Relaxed crystal structures

Zn2TeO5 (Pna21), relaxed in r2SCAN:
{"group": "Pna2_1", "cell": {"a": 7.113, "b": 5.179, "c": 9.627}, "sites": [["Zn", "4a", -0.0343, 0.228, 0], ["Zn", "4a", 0.2815, 0.2742, 0.2966], ["Te", "4a", 0.1167, 0.7488, 0.1494], ["O", "4a", 0.0398, 0.0756, 0.2223], ["O", "4a", 0.0707, 0.8727, 0.969], ["O", "4a", 0.1339, 0.4191, 0.6537], ["O", "4a", 0.1477, 0.6136, 0.3314], ["O", "4a", 0.2036, 0.4336, 0.0665]]}

Zn2TeO5 (P21), relaxed in r2SCAN:
{"group": "P2_1", "cell": {"a": 5.187, "b": 9.859, "c": 7.246, "beta": 98.02}, "sites": [["Zn", "2a", 0.2011, -0.0458, 0.9402], ["Zn", "2a", 0.274, 0, 0.4063], ["Zn", "2a", 0.2794, 0.3056, 0.2813], ["Zn", "2a", 0.2099, 0.2759, 0.8368], ["Te", "2a", 0.7335, 0.1326, 0.1126], ["Te", "2a", 0.745, 0.1426, 0.6109], ["O", "2a", 0.0403, 0.2335, 0.076], ["O", "2a", 0.4115, 0.1902, 0.4904], ["O", "2a", 0.8751, 0.9633, 0.0572], ["O", "2a", 0.6172, 0.9639, 0.5802], ["O", "2a", 0.4196, 0.6689, 0.1521], ["O", "2a", 0.0999, 0.6148, 0.6261], ["O", "2a", 0.5903, 0.3071, 0.1509], ["O", "2a", 0.8882, 0.3211, 0.6339], ["O", "2a", 0.4284, 0.0352, 0.1565], ["O", "2a", 0.07, 0.0847, 0.7402]]}
